Relaxed structures from a DFT study of interstitial O in a stack of monoclinic HfO2(010) between Mo(110) electrodes

They can include metastable forms and reference structures, such as a clean host or a free molecule. Learned potentials proposed many of the starting structures, and made any amorphous part.

A periodic cell (Hf56Mo75O113), relaxed in r2SCAN:
244
Lattice="10.59 0 0 -1.6816 10.0883 0 0.6864 0.2743 29.7696" pbc="T T T"
Mo 3.65 1.597 0.006
Mo 6.426 2.228 0.007
Mo 1.227 3.61 0.025
Mo 6.793 7.63 0.015
Mo 9.12 2.89 0.062
Mo 1.37 6.327 0.133
Mo 4.171 6.949 0.053
Mo 1.632 8.9 0.12
Mo 8.987 0.245 0.175
Mo 6.671 5.027 0.15
Mo 4.905 0.601 2.176
Mo 7.575 1.253 2.19
Mo -0.237 1.926 2.246
Mo 2.427 2.602 2.206
Mo 5.123 3.284 2.175
Mo 7.867 3.963 2.186
Mo -0.072 4.603 2.213
Mo 2.673 5.288 2.195
Mo 5.359 5.96 2.183
Mo 8.113 6.683 2.221
Mo 0.204 7.26 2.229
Mo 2.983 8.003 2.178
Mo 5.663 8.657 2.167
Mo 8.394 9.342 2.217
Mo 0.496 9.994 2.2
Mo 8.825 0.244 4.424
Mo 0.947 0.92 4.411
Mo 3.659 1.599 4.394
Mo 6.377 2.276 4.392
Mo 9.079 2.941 4.421
Mo 1.2 3.606 4.417
Mo 3.92 4.289 4.386
Mo 6.628 4.961 4.425
Mo 9.338 5.617 4.443
Mo 1.451 6.283 4.399
Mo 4.183 6.977 4.395
Mo 6.892 7.638 4.4
Mo 1.718 8.987 4.389
Mo 4.43 9.666 4.412
Mo -0.996 8.319 4.45
Mo 4.905 0.557 6.594
Mo 7.616 1.267 6.594
Mo 10.312 1.914 6.648
Mo 2.481 2.616 6.587
Mo 5.159 3.279 6.611
Mo 7.864 3.961 6.646
Mo -0.024 4.627 6.634
Mo 2.679 5.289 6.586
Mo 5.421 5.981 6.625
Mo 0.245 7.327 6.622
Mo 2.928 7.954 6.551
Mo 0.51 10.023 6.624
Mo 8.084 6.634 6.702
Mo 5.652 8.652 6.652
Mo 8.363 9.322 6.656
Mo 1.073 0.921 8.712
Mo 6.335 2.249 8.684
Mo 3.999 7.026 8.667
Mo 1.741 8.967 8.706
Mo 8.732 0.203 8.823
Mo 9.13 2.863 8.762
Mo 1.353 3.545 8.761
Mo 3.895 4.341 8.815
Mo 9.464 5.619 8.773
Mo -0.975 8.325 8.822
Mo 4.508 9.713 8.784
Mo 3.767 1.673 8.867
Mo 6.422 5.041 8.902
Mo 1.387 6.185 8.934
Mo 6.984 7.633 8.933
O 3.454 8.561 10.273
O 6.813 3.488 10.369
O 9.421 4.217 10.381
O 0.427 9.189 10.386
O 9.036 1.482 10.537
O 6.698 6.272 10.688
O 3.562 1.453 10.861
O 1.455 6.464 10.978
Hf 0.019 2.648 11.313
Hf 5.011 7.437 11.273
Hf 5.231 2.55 11.404
Hf -0.31 7.415 11.397
Hf 2.666 4.929 11.604
Hf 7.906 4.768 11.717
Hf 2.11 9.735 11.72
Hf 7.459 9.899 11.773
O 5.542 0.748 12.285
O 0.272 0.836 12.274
O 4.429 5.86 12.323
O 9.651 5.848 12.445
O 1.349 3.546 12.627
O 6.048 8.532 12.667
O 3.978 3.469 12.816
O 6.607 3.476 12.85
O 0.752 8.473 12.847
O 8.68 8.474 12.782
O 9.275 3.405 12.856
O 3.381 8.421 12.928
O 8.145 0.84 13.225
O 2.902 0.782 13.299
O 7.157 5.882 13.281
O 1.971 5.82 13.4
Hf 0.157 4.863 13.9
Hf 5.399 4.871 13.902
Hf 4.71 9.844 13.87
Hf -0.544 9.864 13.867
Hf 2.772 2.558 14.298
Hf 8.044 2.583 14.327
Hf 7.307 7.616 14.306
Hf 2.028 7.604 14.353
O 6.293 1.521 14.929
O 0.999 1.554 14.88
O 5.442 6.646 14.915
O 0.164 6.607 14.952
O 8.711 9.015 15.325
O 1.537 3.95 15.433
O 4.182 3.968 15.355
O 9.484 3.978 15.359
O 3.419 9.03 15.402
O 6.075 9.012 15.397
O 6.818 3.982 15.458
O 0.756 9.015 15.459
O 8.962 1.551 15.836
O 8.123 6.593 15.844
O 3.651 1.566 15.856
O 2.833 6.597 15.922
Hf 0.141 2.583 16.459
Hf 5.433 2.578 16.474
Hf -0.679 7.633 16.482
Hf 4.615 7.624 16.497
Hf 2.854 4.82 16.916
Hf 8.147 4.832 16.907
Hf 2.037 9.883 16.912
Hf 7.332 9.884 16.889
O 5.477 0.838 17.547
O 10.787 0.822 17.508
O 4.646 5.852 17.532
O 9.923 5.871 17.54
O 1.438 3.443 17.943
O 5.905 8.496 17.932
O 4.09 3.443 18.038
O 6.735 3.439 17.951
O 9.385 3.439 18.009
O 0.613 8.487 17.957
O 8.546 8.493 18.011
O 3.259 8.495 18.053
O 2.841 0.825 18.446
O 8.127 0.822 18.419
O 7.278 5.871 18.433
O 2.002 5.862 18.458
Hf 0.223 4.843 19.06
Hf 5.516 4.834 19.07
Hf -0.613 9.887 19.055
Hf 4.679 9.881 19.068
Hf 2.804 2.58 19.509
Hf 8.107 2.579 19.485
Hf 1.964 7.622 19.51
Hf 7.259 7.623 19.49
O 6.341 1.544 20.134
O 1.04 1.552 20.11
O 0.193 6.598 20.121
O 5.483 6.596 20.125
O 9.527 3.977 20.512
O 8.685 9.01 20.507
O 1.59 3.978 20.628
O 4.234 3.975 20.556
O 6.885 3.973 20.611
O 0.738 9.017 20.628
O 3.389 9.015 20.551
O 6.034 9.011 20.609
O 9.005 1.544 20.991
O 3.678 1.559 21.048
O 8.135 6.589 21.021
O 2.831 6.59 21.059
Hf 0.177 2.598 21.648
Hf -0.69 7.634 21.649
Hf 5.472 2.585 21.653
Hf 4.607 7.612 21.67
Hf 2.895 4.843 22.117
Hf 8.178 4.832 22.079
Hf 2.031 9.878 22.093
Hf 7.321 9.883 22.053
O 5.485 0.835 22.707
O 10.796 0.817 22.674
O 4.679 5.849 22.723
O 9.961 5.857 22.681
O 6.784 3.434 23.114
O 9.42 3.423 23.129
O 1.503 3.469 23.133
O 0.581 8.511 23.142
O 5.874 8.483 23.127
O 3.226 8.489 23.227
O 8.521 8.478 23.157
O 4.144 3.45 23.256
O 8.127 0.799 23.577
O 2.919 0.785 23.688
O 2.056 5.887 23.696
O 7.325 5.862 23.659
Hf 0.244 4.876 24.226
Hf -0.67 9.902 24.236
Hf 4.628 9.892 24.242
Hf 5.569 4.808 24.273
Hf 8.201 2.546 24.641
Hf 2.882 2.565 24.689
Hf 1.886 7.661 24.716
Hf 7.233 7.661 24.651
O 1.112 1.597 25.17
O 0.109 6.646 25.244
O 6.438 1.508 25.34
O 5.434 6.586 25.304
O 9.562 3.992 25.566
O 8.57 9.058 25.635
O 6.968 3.894 25.763
O 4.34 4.028 25.829
O 3.293 9.037 25.756
O 5.933 9.007 25.753
O 1.652 3.929 25.897
O 0.602 8.985 25.881
O 9.263 1.474 26.079
O 3.915 1.662 26.256
O 2.698 6.659 26.35
O 7.997 6.697 26.313
Hf 4.527 7.632 26.747
Hf 0.365 2.56 26.888
Hf 9.757 7.686 26.862
Hf 5.726 2.577 26.97
Hf 8.326 4.827 27.148
Hf 2.991 4.861 27.206
Hf 6.988 10.037 27.198
Hf 1.568 10.154 27.256
O 1.504 1.017 27.617
O 10.06 5.834 27.636
O 7.195 1.291 27.902
O 9.366 3.253 27.919
O 4.589 5.976 28.021
O 6.707 4.087 28.274
O 5.706 8.484 28.25
O 8.514 9.104 28.32
O 3.273 10.335 28.433
Mo 10.023 6.012 29.638
Mo 5.044 10.081 29.637
Mo 1.715 1.302 29.654
Mo 4.542 4.491 29.702
Mo -0.354 8.563 29.715

A periodic cell (Hf56Mo75O113), relaxed in r2SCAN:
244
Lattice="10.59 0 0 -1.6816 10.0883 0 0.6864 0.2743 29.7696" pbc="T T T"
Mo 6.527 2.23 0.008
Mo 3.885 4.322 0.001
Mo 6.797 7.643 0.026
Mo 3.613 1.646 0.058
Mo 9.131 2.933 0.068
Mo 1.089 3.661 0.134
Mo 1.376 6.348 0.123
Mo 1.682 8.944 0.091
Mo 8.986 0.212 0.179
Mo 6.648 5.026 0.173
Mo 4.943 0.608 2.16
Mo 7.603 1.259 2.199
Mo 2.437 2.632 2.219
Mo 5.14 3.281 2.174
Mo 7.886 3.988 2.2
Mo -0.059 4.632 2.226
Mo 2.714 5.325 2.179
Mo 5.387 5.975 2.208
Mo 8.134 6.705 2.219
Mo 0.233 7.294 2.215
Mo 2.993 8.015 2.172
Mo 5.68 8.671 2.186
Mo 8.422 9.36 2.223
Mo 0.518 10.022 2.2
Mo -0.243 1.93 2.279
Mo 8.836 0.261 4.437
Mo 0.969 0.937 4.42
Mo 3.679 1.616 4.392
Mo 6.394 2.296 4.396
Mo 9.093 2.962 4.434
Mo 1.219 3.631 4.417
Mo 3.93 4.307 4.394
Mo 6.637 4.985 4.422
Mo 1.463 6.306 4.408
Mo 4.194 6.994 4.4
Mo 6.913 7.666 4.403
Mo 1.745 9.006 4.382
Mo 4.449 9.681 4.415
Mo 9.347 5.644 4.452
Mo -0.981 8.342 4.454
Mo 4.918 0.575 6.594
Mo 7.629 1.283 6.603
Mo 10.326 1.933 6.649
Mo 2.495 2.636 6.593
Mo 5.172 3.297 6.61
Mo -0.011 4.644 6.64
Mo 2.692 5.308 6.591
Mo 5.437 6.003 6.626
Mo 0.26 7.345 6.621
Mo 2.94 7.977 6.555
Mo 0.523 10.041 6.624
Mo 7.876 3.974 6.659
Mo 8.098 6.648 6.706
Mo 5.666 8.669 6.653
Mo 8.377 9.336 6.659
Mo 1.079 0.937 8.709
Mo 6.337 2.264 8.689
Mo 4.014 7.041 8.667
Mo 1.753 8.98 8.705
Mo 8.746 0.219 8.822
Mo 9.137 2.88 8.76
Mo 1.362 3.565 8.765
Mo 3.907 4.36 8.818
Mo 9.476 5.635 8.776
Mo -0.969 8.34 8.829
Mo 4.516 9.728 8.789
Mo 3.773 1.686 8.865
Mo 6.427 5.054 8.908
Mo 1.395 6.199 8.938
Mo 6.996 7.654 8.948
O 3.459 8.574 10.272
O 6.813 3.498 10.373
O 9.424 4.23 10.382
O 0.438 9.187 10.391
O 9.027 1.489 10.546
O 6.704 6.281 10.691
O 3.567 1.451 10.857
O 1.461 6.473 10.981
Hf 0.016 2.647 11.313
Hf 5.006 7.436 11.279
Hf 5.233 2.548 11.407
Hf -0.312 7.417 11.401
Hf 2.662 4.927 11.608
Hf 7.907 4.767 11.724
Hf 2.106 9.734 11.725
Hf 7.458 9.9 11.775
O 5.542 0.746 12.287
O 0.271 0.835 12.273
O 4.428 5.855 12.323
O 9.651 5.848 12.448
O 1.345 3.542 12.629
O 6.046 8.53 12.669
O 3.975 3.465 12.815
O 8.678 8.473 12.783
O 9.271 3.404 12.855
O 6.605 3.472 12.853
O 3.379 8.415 12.926
O 0.748 8.47 12.852
O 8.143 0.836 13.228
O 2.897 0.779 13.297
O 7.154 5.878 13.283
O 1.967 5.814 13.401
Hf 0.153 4.857 13.903
Hf 5.395 4.865 13.905
Hf 4.707 9.838 13.872
Hf -0.549 9.86 13.869
Hf 2.767 2.554 14.298
Hf 8.039 2.578 14.329
Hf 7.302 7.612 14.308
Hf 2.024 7.598 14.355
O 0.994 1.548 14.881
O 6.289 1.514 14.931
O 5.437 6.641 14.916
O 0.161 6.599 14.955
O 8.705 9.008 15.325
O 1.53 3.943 15.432
O 4.175 3.961 15.353
O 9.477 3.97 15.359
O 3.413 9.022 15.401
O 6.068 9.005 15.399
O 6.81 3.976 15.46
O 0.749 9.009 15.459
O 8.954 1.543 15.838
O 8.117 6.585 15.844
O 3.647 1.557 15.851
O 2.828 6.589 15.921
Hf 0.133 2.574 16.46
Hf 5.425 2.57 16.474
Hf -0.688 7.625 16.483
Hf 4.607 7.616 16.499
Hf 2.844 4.811 16.916
Hf 8.139 4.824 16.91
Hf 2.028 9.874 16.911
Hf 7.324 9.876 16.892
O 5.467 0.829 17.549
O 10.777 0.813 17.509
O 4.636 5.844 17.533
O 9.912 5.862 17.541
O 1.428 3.433 17.941
O 5.895 8.486 17.937
O 4.079 3.432 18.029
O 6.726 3.429 17.953
O 9.375 3.43 18.009
O 0.602 8.476 17.956
O 3.248 8.486 18.049
O 8.535 8.483 18.011
O 2.825 0.815 18.437
O 8.119 0.811 18.422
O 7.268 5.863 18.432
O 1.988 5.852 18.453
Hf 0.211 4.832 19.06
Hf 5.505 4.825 19.069
Hf -0.625 9.875 19.055
Hf 4.668 9.871 19.068
Hf 2.795 2.567 19.503
Hf 8.095 2.567 19.487
Hf 1.952 7.612 19.507
Hf 7.247 7.612 19.492
O 1.032 1.537 20.113
O 6.337 1.527 20.137
O 0.185 6.583 20.126
O 5.475 6.583 20.13
O 4.221 3.963 20.54
O 9.514 3.964 20.512
O 3.38 9.003 20.547
O 8.671 8.999 20.507
O 1.577 3.962 20.622
O 6.87 3.961 20.614
O 0.724 9.005 20.623
O 6.02 8.995 20.624
O 3.684 1.534 21.023
O 8.989 1.531 20.996
O 2.828 6.58 21.046
O 8.125 6.574 21.015
Hf 0.161 2.584 21.646
Hf 5.455 2.572 21.651
Hf -0.705 7.623 21.65
Hf 4.591 7.606 21.669
Hf 2.875 4.828 22.103
Hf 8.162 4.823 22.08
Hf 2.014 9.863 22.089
Hf 7.308 9.868 22.062
O 5.469 0.822 22.726
O 10.771 0.808 22.675
O 4.653 5.848 22.723
O 9.94 5.848 22.686
O 6.77 3.422 23.119
O 9.403 3.413 23.129
O 1.475 3.462 23.132
O 0.564 8.49 23.14
O 4.12 3.428 23.194
O 3.207 8.477 23.226
O 5.848 8.471 23.162
O 8.501 8.463 23.157
O 2.868 0.785 23.635
O 8.124 0.772 23.596
O 2.025 5.876 23.666
O 7.316 5.862 23.653
Hf 5.545 4.812 24.249
Hf 0.227 4.868 24.222
Hf -0.688 9.888 24.228
Hf 4.611 9.875 24.248
Hf 8.19 2.538 24.638
Hf 2.873 2.554 24.665
Hf 1.877 7.634 24.712
Hf 7.21 7.64 24.676
O 1.097 1.578 25.178
O 6.462 1.476 25.337
O 0.115 6.629 25.258
O 5.446 6.565 25.34
O 9.549 3.983 25.573
O 8.548 9.049 25.631
O 4.297 4.011 25.7
O 6.949 3.874 25.774
O 3.264 9.015 25.763
O 1.643 3.913 25.924
O 0.587 8.978 25.875
O 5.897 8.966 25.881
O 9.257 1.475 26.09
O 3.946 1.578 26.118
O 2.757 6.576 26.275
O 8.011 6.672 26.297
Hf 4.472 7.625 26.778
Hf 0.338 2.562 26.876
Hf 5.714 2.555 26.931
Hf 9.743 7.684 26.863
Hf 3.014 4.786 27.226
Hf 8.302 4.818 27.164
Hf 1.577 10.144 27.229
Hf 6.98 10.055 27.223
O 1.62 1.154 27.642
O 10.036 5.831 27.643
O 7.204 1.325 27.929
O 9.345 3.248 27.931
O 4.542 5.99 28.074
O 4.158 3.244 28.159
O 6.706 4.047 28.304
O 8.513 9.092 28.298
O 4.932 0.4 28.404
Mo 10.038 6.043 29.627
Mo 5.032 10.009 29.579
Mo 1.673 1.288 29.698
Mo 4.971 7.336 29.723
Mo -0.297 8.609 29.708

A periodic cell (Hf56Mo75O113), relaxed in r2SCAN:
244
Lattice="10.59 0 0 -1.6816 10.0883 0 0.6864 0.2743 29.7696" pbc="T T T"
Mo 1.312 3.607 0.031
Mo 6.863 7.54 0.013
Mo 3.696 1.6 0.094
Mo 1.447 6.285 0.072
Mo 8.926 0.232 0.244
Mo 9.135 3.036 0.228
Mo 6.661 4.992 0.195
Mo 4.983 0.589 2.105
Mo 3.012 7.991 2.128
Mo 0.558 9.979 2.135
Mo 7.631 1.254 2.204
Mo 2.464 2.615 2.199
Mo 5.182 3.248 2.167
Mo 7.91 3.956 2.23
Mo 0.022 4.642 2.242
Mo 2.748 5.299 2.151
Mo 5.409 5.937 2.204
Mo 8.174 6.665 2.209
Mo 0.296 7.293 2.159
Mo 5.708 8.639 2.191
Mo 8.44 9.322 2.221
Mo -0.188 1.926 2.26
Mo 1.78 8.991 4.343
Mo 8.882 0.246 4.434
Mo 1.011 0.917 4.409
Mo 3.717 1.592 4.372
Mo 6.414 2.272 4.398
Mo 9.129 2.947 4.436
Mo 1.263 3.612 4.406
Mo 3.957 4.29 4.381
Mo 6.672 4.979 4.429
Mo 9.393 5.633 4.433
Mo 1.507 6.292 4.39
Mo 4.219 6.979 4.38
Mo 6.948 7.648 4.402
Mo -0.931 8.319 4.427
Mo 4.486 9.663 4.393
Mo 2.98 7.964 6.532
Mo 4.942 0.559 6.585
Mo 7.661 1.267 6.597
Mo 10.369 1.917 6.646
Mo 2.53 2.619 6.586
Mo 5.207 3.282 6.597
Mo 0.025 4.634 6.627
Mo 2.728 5.295 6.582
Mo 5.466 5.98 6.615
Mo 0.297 7.334 6.607
Mo 5.693 8.654 6.641
Mo 0.562 10.025 6.61
Mo 7.913 3.959 6.652
Mo 8.125 6.636 6.7
Mo 8.412 9.323 6.653
Mo 1.119 0.921 8.709
Mo 6.366 2.255 8.688
Mo 4.038 7.047 8.659
Mo 1.789 8.956 8.708
Mo 8.78 0.202 8.811
Mo 3.807 1.672 8.839
Mo 9.172 2.865 8.752
Mo 1.385 3.553 8.768
Mo 3.926 4.355 8.813
Mo 9.505 5.617 8.772
Mo -0.93 8.323 8.803
Mo 4.545 9.713 8.782
Mo 6.439 5.046 8.904
Mo 1.412 6.183 8.931
Mo 7.026 7.639 8.938
O 3.477 8.568 10.268
O 6.813 3.497 10.381
O 9.411 4.222 10.381
O 0.442 9.194 10.373
O 9.05 1.483 10.53
O 6.719 6.283 10.687
O 3.575 1.451 10.84
O 1.469 6.481 10.978
Hf 0.019 2.659 11.314
Hf 5.023 7.431 11.271
Hf 5.225 2.559 11.404
Hf -0.303 7.418 11.396
Hf 2.661 4.934 11.615
Hf 7.906 4.766 11.732
Hf 2.104 9.746 11.729
Hf 7.45 9.914 11.786
O 0.262 0.848 12.285
O 5.532 0.759 12.296
O 4.426 5.865 12.325
O 9.651 5.856 12.443
O 1.341 3.552 12.638
O 6.036 8.54 12.671
O 3.97 3.474 12.819
O 0.738 8.482 12.85
O 8.667 8.485 12.788
O 9.267 3.413 12.863
O 6.599 3.48 12.86
O 3.364 8.433 12.936
O 8.132 0.85 13.229
O 2.886 0.792 13.293
O 7.148 5.888 13.286
O 1.957 5.828 13.403
Hf 0.146 4.868 13.911
Hf 5.39 4.874 13.913
Hf 4.696 9.847 13.879
Hf -0.558 9.868 13.875
Hf 2.758 2.564 14.304
Hf 8.03 2.589 14.338
Hf 7.293 7.622 14.315
Hf 2.014 7.612 14.361
O 6.284 1.522 14.945
O 0.989 1.554 14.895
O 5.429 6.65 14.922
O 0.148 6.611 14.961
O 8.696 9.019 15.334
O 1.52 3.953 15.439
O 4.166 3.97 15.359
O 9.467 3.981 15.368
O 3.403 9.035 15.409
O 6.059 9.015 15.405
O 6.8 3.987 15.468
O 0.74 9.019 15.464
O 8.948 1.551 15.842
O 3.639 1.566 15.854
O 2.819 6.598 15.922
O 8.105 6.596 15.852
Hf 0.121 2.585 16.469
Hf 5.413 2.579 16.484
Hf -0.7 7.635 16.492
Hf 4.595 7.625 16.506
Hf 2.831 4.824 16.926
Hf 8.125 4.836 16.923
Hf 2.012 9.888 16.923
Hf 7.309 9.887 16.904
O 10.754 0.832 17.534
O 4.621 5.855 17.542
O 5.443 0.846 17.571
O 9.897 5.875 17.551
O 5.878 8.497 17.946
O 1.41 3.442 17.953
O 4.063 3.445 18.042
O 6.711 3.438 17.962
O 9.36 3.442 18.02
O 0.586 8.491 17.966
O 3.232 8.494 18.049
O 8.52 8.496 18.025
O 2.795 0.835 18.438
O 8.095 0.825 18.422
O 7.252 5.875 18.44
O 1.967 5.865 18.454
Hf 0.196 4.843 19.072
Hf 5.492 4.832 19.08
Hf -0.64 9.886 19.07
Hf 4.65 9.877 19.081
Hf 2.776 2.585 19.517
Hf 8.083 2.574 19.501
Hf 1.94 7.627 19.515
Hf 7.23 7.626 19.504
O 0.172 6.594 20.136
O 5.465 6.587 20.138
O 1.035 1.528 20.17
O 6.339 1.526 20.172
O 9.497 3.969 20.527
O 3.359 9.013 20.543
O 8.662 9.017 20.531
O 1.556 3.973 20.633
O 4.209 3.971 20.56
O 6.856 3.967 20.619
O 0.71 9.009 20.64
O 6.003 9.003 20.636
O 3.684 1.544 21.006
O 9.001 1.521 20.985
O 2.826 6.573 21.029
O 8.107 6.594 21.024
Hf 0.127 2.593 21.66
Hf 5.431 2.573 21.66
Hf -0.72 7.627 21.661
Hf 4.572 7.603 21.677
Hf 8.129 4.84 22.093
Hf 2.855 4.852 22.119
Hf 1.976 9.894 22.106
Hf 7.291 9.873 22.087
O 9.905 5.87 22.688
O 5.387 0.843 22.772
O 10.684 0.878 22.824
O 4.627 5.857 22.761
O 6.716 3.427 23.123
O 1.421 3.454 23.14
O 9.358 3.446 23.16
O 4.087 3.454 23.247
O 5.848 8.446 23.169
O 0.543 8.52 23.177
O 3.171 8.48 23.163
O 8.498 8.479 23.185
O 8.03 0.808 23.522
O 2.716 0.876 23.566
O 7.259 5.843 23.652
O 1.998 5.895 23.65
Hf 0.192 4.87 24.237
Hf 4.614 9.84 24.227
Hf 5.522 4.781 24.308
Hf -0.682 9.87 24.255
Hf 8.103 2.542 24.635
Hf 2.804 2.618 24.665
Hf 7.215 7.621 24.703
Hf 1.909 7.663 24.73
O 0.137 6.636 25.226
O 6.432 1.423 25.349
O 5.464 6.513 25.401
O 1.283 1.396 25.619
O 9.472 3.989 25.636
O 3.404 8.893 25.63
O 8.603 9.008 25.664
O 6.87 3.815 25.81
O 1.507 3.993 25.773
O 4.224 3.963 25.823
O 9.233 1.463 25.932
O 5.996 8.934 25.913
O 0.637 9.022 25.942
O 3.894 1.531 25.975
O 8.081 6.581 26.213
O 2.715 6.584 26.324
Hf 4.497 7.625 26.784
Hf 9.852 7.571 26.85
Hf 10.68 2.691 26.899
Hf 5.594 2.243 26.994
Hf 2.594 0.582 27.236
Hf 2.929 4.761 27.188
Hf 8.143 4.811 27.205
Hf 7.272 9.984 27.209
O 9.995 5.694 27.67
O 7.14 1.063 27.876
O 2.016 2.645 27.885
O 10.698 0.895 28.018
O 4.475 0.655 28.124
O 9.02 3.097 28.072
O 4.443 5.982 28.098
O 8.557 8.51 28.171
O 6.494 4.068 28.354
Mo 7.369 2.425 29.573
Mo 4.668 4.436 29.65
Mo 10.139 5.934 29.673
Mo 5.015 7.286 29.728
Mo -0.206 8.599 29.722
Mo 2.358 9.274 29.694
Mo 5.228 9.926 29.683
Mo 1.53 1.311 29.762
